Relaxed structures from a DFT study of the ligand transfer O* + Hhfac → O-H* + hfac*, which hands hfac to a top Zn atom (originally bonded to 3 O) on bare wurtzite ZnO(10-10)

They can include metastable forms and reference structures, such as a clean host or a free molecule. Learned potentials proposed many of the starting structures, and made any amorphous part.

A slab (C5F6H2O66Zn64), relaxed in r2SCAN+rVV10 with the first 64 atoms held:
143
Lattice="12.232 0 0 -5.4269 10.9622 0 0 0 27.5" pbc="T T F"
O 2.527 0.332 6
O 8.643 0.332 6
O 4.228 3.072 6
O 10.344 3.072 6
O -0.187 5.813 6
O 5.929 5.813 6
O 1.514 8.554 6
O 7.63 8.554 6
Zn 0.992 1.289 6.344
Zn 7.108 1.289 6.344
Zn 2.693 4.03 6.344
Zn 8.809 4.03 6.344
Zn -1.722 6.77 6.344
Zn 4.394 6.77 6.344
Zn -0.02 9.511 6.344
Zn 6.096 9.511 6.344
Zn 3.892 1.382 6.815
Zn 10.008 1.382 6.815
Zn -0.522 4.123 6.815
Zn 5.593 4.123 6.815
Zn 1.179 6.863 6.815
Zn 7.295 6.863 6.815
Zn -3.236 9.604 6.815
Zn 2.88 9.604 6.815
O 5.562 0.35 6.964
O 11.678 0.35 6.964
O 1.147 3.091 6.964
O 7.263 3.091 6.964
O 2.848 5.832 6.964
O 8.964 5.832 6.964
O -1.566 8.572 6.964
O 4.55 8.572 6.964
O 3.349 1.715 8.765
O 9.465 1.715 8.765
O -1.066 4.455 8.765
O 5.05 4.455 8.765
O 0.635 7.196 8.765
O 6.751 7.196 8.765
O -3.779 9.936 8.765
O 2.336 9.936 8.765
Zn 6.102 0.01 8.878
Zn 12.218 0.01 8.878
Zn 1.687 2.75 8.878
Zn 7.803 2.75 8.878
Zn 3.389 5.491 8.878
Zn 9.505 5.491 8.878
Zn -1.026 8.231 8.878
Zn 5.09 8.231 8.878
Zn 3.021 0.02 9.675
Zn 9.136 0.02 9.675
Zn 4.722 2.76 9.675
Zn 10.838 2.76 9.675
Zn 0.307 5.501 9.675
Zn 6.423 5.501 9.675
Zn 2.008 8.242 9.675
Zn 8.124 8.242 9.675
O 0.285 1.722 9.758
O 6.401 1.722 9.758
O 1.986 4.463 9.758
O 8.102 4.463 9.758
O -2.428 7.203 9.758
O 3.688 7.203 9.758
O -0.727 9.944 9.758
O 5.389 9.944 9.758
O 2.491 0.339 11.565
O 8.603 0.347 11.559
Zn 0.816 1.385 11.64
Zn 6.925 1.393 11.641
O 4.197 3.089 11.563
O 10.306 3.084 11.557
Zn 2.52 4.132 11.639
Zn 8.628 4.13 11.639
O -0.218 5.835 11.556
O 5.903 5.836 11.563
Zn -1.898 6.877 11.64
Zn 4.23 6.871 11.633
O 1.483 8.579 11.559
O 7.597 8.567 11.558
Zn -0.2 9.619 11.641
Zn 5.929 9.605 11.63
Zn 3.891 1.375 12.443
Zn 10.002 1.378 12.437
Zn -0.527 4.122 12.43
Zn 5.603 4.125 12.448
Zn 1.177 6.866 12.434
Zn 2.878 9.604 12.443
O 1.137 3.088 12.537
O 2.846 5.837 12.546
O 8.965 5.823 12.532
Zn 7.308 6.861 12.475
Zn -3.238 9.582 12.462
O 5.562 0.345 12.565
O 11.663 0.337 12.553
O 7.26 3.082 12.554
O -1.562 8.568 12.55
O 4.546 8.572 12.559
O -1.104 4.481 14.327
O 3.341 1.717 14.357
O 9.454 1.694 14.355
O 5.039 4.44 14.352
O 0.651 7.217 14.35
O 6.788 7.185 14.363
O -3.771 9.939 14.36
O 2.378 9.919 14.378
Zn 0.006 0.024 14.473
Zn 1.672 2.758 14.486
Zn 7.791 2.761 14.504
Zn 3.372 5.469 14.473
Zn 9.448 5.528 14.485
Zn -1.044 8.236 14.499
Zn 5.127 8.211 14.451
Zn 0.694 10.96 14.507
Zn -1.256 2.691 14.948
Zn 4.901 2.636 14.971
Zn 0.433 5.414 14.951
Zn 2.209 8.109 14.974
Zn -2.221 10.871 14.975
Zn 3.923 10.866 14.985
Zn 6.54 5.397 15.072
Zn -3.965 8.19 15.177
O 0.276 1.728 15.273
O 6.44 1.69 15.326
O 8.119 4.447 15.317
O 1.974 4.462 15.283
O -2.397 7.19 15.314
O 3.764 7.159 15.327
O -0.68 9.923 15.323
O 5.466 9.894 15.359
H 6.823 6.923 17.13
O 7.348 8.374 17.093
O 6.058 6.251 17.206
F 0.776 0.023 17.417
F 3.773 5.004 17.415
C 6.329 8.982 17.525
C 5.037 6.979 17.633
F 10.889 0.233 17.873
C 5.122 8.322 17.852
F 2.704 6.809 18.002
C 6.542 10.419 18.014
C 3.859 6.144 18.092
H 4.279 8.869 18.245
F 6.811 10.351 19.335
F 4.043 5.832 19.391

A slab (C5F6H2O66Zn64), relaxed in r2SCAN+rVV10 with the first 64 atoms held:
143
Lattice="12.232 0 0 -5.4269 10.9622 0 0 0 27.5" pbc="T T F"
O 2.527 0.332 6
O 8.643 0.332 6
O 4.228 3.072 6
O 10.344 3.072 6
O -0.187 5.813 6
O 5.929 5.813 6
O 1.514 8.554 6
O 7.63 8.554 6
Zn 0.992 1.289 6.344
Zn 7.108 1.289 6.344
Zn 2.693 4.03 6.344
Zn 8.809 4.03 6.344
Zn -1.722 6.77 6.344
Zn 4.394 6.77 6.344
Zn -0.02 9.511 6.344
Zn 6.096 9.511 6.344
Zn 3.892 1.382 6.815
Zn 10.008 1.382 6.815
Zn -0.522 4.123 6.815
Zn 5.593 4.123 6.815
Zn 1.179 6.863 6.815
Zn 7.295 6.863 6.815
Zn -3.236 9.604 6.815
Zn 2.88 9.604 6.815
O 5.562 0.35 6.964
O 11.678 0.35 6.964
O 1.147 3.091 6.964
O 7.263 3.091 6.964
O 2.848 5.832 6.964
O 8.964 5.832 6.964
O -1.566 8.572 6.964
O 4.55 8.572 6.964
O 3.349 1.715 8.765
O 9.465 1.715 8.765
O -1.066 4.455 8.765
O 5.05 4.455 8.765
O 0.635 7.196 8.765
O 6.751 7.196 8.765
O -3.779 9.936 8.765
O 2.336 9.936 8.765
Zn 6.102 0.01 8.878
Zn 12.218 0.01 8.878
Zn 1.687 2.75 8.878
Zn 7.803 2.75 8.878
Zn 3.389 5.491 8.878
Zn 9.505 5.491 8.878
Zn -1.026 8.231 8.878
Zn 5.09 8.231 8.878
Zn 3.021 0.02 9.675
Zn 9.136 0.02 9.675
Zn 4.722 2.76 9.675
Zn 10.838 2.76 9.675
Zn 0.307 5.501 9.675
Zn 6.423 5.501 9.675
Zn 2.008 8.242 9.675
Zn 8.124 8.242 9.675
O 0.285 1.722 9.758
O 6.401 1.722 9.758
O 1.986 4.463 9.758
O 8.102 4.463 9.758
O -2.428 7.203 9.758
O 3.688 7.203 9.758
O -0.727 9.944 9.758
O 5.389 9.944 9.758
O 7.595 8.571 11.55
O 2.486 0.329 11.568
O 8.605 0.359 11.555
Zn 0.817 1.383 11.643
Zn 6.926 1.401 11.642
O 4.203 3.093 11.572
O 10.31 3.086 11.559
Zn 2.518 4.124 11.634
Zn 8.629 4.128 11.64
O -0.221 5.826 11.555
O 5.901 5.835 11.561
Zn -1.9 6.871 11.64
Zn 4.234 6.881 11.632
O 1.48 8.578 11.559
Zn -0.203 9.62 11.641
Zn 5.927 9.608 11.636
Zn 3.885 1.369 12.436
Zn 10.008 1.378 12.439
Zn -0.523 4.118 12.439
Zn 1.169 6.866 12.43
Zn 2.876 9.612 12.432
Zn 5.601 4.136 12.461
O 2.842 5.835 12.527
O 8.97 5.815 12.543
Zn 7.318 6.865 12.458
O -1.564 8.565 12.542
Zn -3.246 9.571 12.481
O 11.669 0.338 12.562
O 5.559 0.351 12.553
O 1.145 3.084 12.553
O 7.256 3.089 12.562
O 4.538 8.579 12.555
O -1.066 4.463 14.35
O 0.625 7.186 14.342
O 6.762 7.202 14.321
O 3.351 1.699 14.357
O 9.465 1.709 14.356
O 5.057 4.48 14.39
Zn 3.373 5.503 14.432
O -3.774 9.892 14.379
O 2.358 9.962 14.353
Zn 0.015 0 14.485
Zn 6.099 0.024 14.499
Zn 1.688 2.747 14.499
Zn 7.797 2.762 14.509
Zn 9.485 5.513 14.497
Zn -1.064 8.226 14.491
Zn 5.1 8.214 14.468
Zn 4.896 2.656 14.945
Zn -1.225 2.663 14.96
Zn 0.484 5.386 14.969
Zn 6.609 5.442 15.037
Zn 2.129 8.172 14.953
Zn -2.234 10.848 14.976
Zn 3.916 10.874 14.972
O 0.307 1.703 15.301
O 6.43 1.71 15.327
O 2.041 4.445 15.315
O 8.135 4.444 15.329
O -2.403 7.183 15.313
O 3.678 7.202 15.291
Zn -4.002 8.148 15.259
O -0.676 9.913 15.309
O 5.447 9.902 15.352
O 7.15 8.028 17
H 4.37 5.504 17.178
F -4.299 10.559 17.245
O 5.046 6.159 17.421
C 6.351 8.805 17.531
F 2.201 8.139 17.645
F 2.455 5.982 17.762
C 4.427 7.284 17.756
F 11.38 0.195 17.919
C 5.023 8.485 17.936
C 6.872 10.191 17.968
C 2.963 7.153 18.16
H 4.411 9.285 18.327
F -4.958 10.083 19.251
F 2.837 7.223 19.492
